Relaxed structures: Hf3Si

Films of Hf3Si with (100) faces were cut to different thicknesses. Each has the bulk's composition, and bare surfaces. The in-plane lattice was held at the bulk's, and all atoms relaxed.

The (100) surface of Hf3Si (I4/mmm), 4.1 Å film, relaxed in r2SCAN (VASP):
8
Lattice="4.1298 0 0 0 9.1394 0 0 0 15.0536" pbc="T T F"
Hf 2.065 4.57 6.378
Hf 0 1.997 6.524
Hf 0 7.142 6.524
Si 2.065 0 6.912
Si 0 4.57 8.142
Hf 2.065 2.572 8.529
Hf 2.065 6.567 8.529
Hf 0 0 8.675

The (100) surface of Hf3Si (I4/mmm), 4.1 Å film, relaxed in PBEsol (VASP):
8
Lattice="4.1021 0 0 0 9.0388 0 0 0 15.0536" pbc="T T F"
Hf 2.051 4.519 6.385
Hf 0 1.973 6.535
Hf 0 7.066 6.535
Si 2.051 0 6.922
Si 0 4.519 8.132
Hf 2.051 2.546 8.519
Hf 2.051 6.492 8.519
Hf 0 0 8.668

The (100) surface of Hf3Si (I4/mmm), 6.2 Å film, relaxed in r2SCAN (VASP):
12
Lattice="4.1298 0 0 0 9.1394 0 0 0 17.1072" pbc="T T F"
Hf 0 2.175 6.438
Hf 0 6.965 6.438
Si 2.065 0 6.649
Hf 2.065 4.57 6.606
Hf 0 0 8.554
Hf 2.065 2.36 8.554
Si 0 4.57 8.554
Hf 2.065 6.779 8.554
Si 2.065 0 10.458
Hf 2.065 4.57 10.501
Hf 0 2.175 10.67
Hf 0 6.965 10.67

The (100) surface of Hf3Si (I4/mmm), 6.2 Å film, relaxed in PBEsol (VASP):
12
Lattice="4.1021 0 0 0 9.0388 0 0 0 17.1072" pbc="T T F"
Hf 0 2.165 6.463
Hf 0 6.874 6.463
Hf 2.051 4.519 6.619
Si 2.051 0 6.662
Hf 0 0 8.554
Hf 2.051 2.346 8.554
Si 0 4.519 8.554
Hf 2.051 6.692 8.554
Si 2.051 0 10.446
Hf 2.051 4.519 10.488
Hf 0 2.165 10.644
Hf 0 6.874 10.644

The (100) surface of Hf3Si (I4/mmm), 8.2 Å film, relaxed in r2SCAN (VASP):
16
Lattice="4.1298 0 0 0 9.1394 0 0 0 19.1608" pbc="T T F"
Hf 0 2.129 6.444
Hf 0 7.01 6.444
Hf 2.065 4.57 6.506
Si 2.065 0 6.677
Si 0 4.57 8.402
Hf 2.065 2.317 8.503
Hf 2.065 6.822 8.503
Hf 0 0 8.608
Hf 2.065 4.57 10.553
Hf 0 2.253 10.657
Hf 0 6.887 10.657
Si 2.065 0 10.758
Si 0 4.57 12.484
Hf 0 0 12.655
Hf 2.065 2.441 12.716
Hf 2.065 6.699 12.716

The (100) surface of Hf3Si (I4/mmm), 8.2 Å film, relaxed in PBEsol (VASP):
16
Lattice="4.1021 0 0 0 9.0388 0 0 0 19.1608" pbc="T T F"
Hf 0 2.126 6.471
Hf 2.051 4.519 6.548
Hf 0 6.912 6.471
Si 2.051 0 6.694
Si 0 4.519 8.422
Hf 2.051 2.312 8.52
Hf 2.051 6.726 8.52
Hf 0 0 8.592
Hf 0 2.207 10.64
Hf 2.051 4.519 10.569
Hf 0 6.832 10.64
Si 2.051 0 10.739
Si 0 4.519 12.467
Hf 0 0 12.613
Hf 2.051 2.393 12.69
Hf 2.051 6.646 12.69
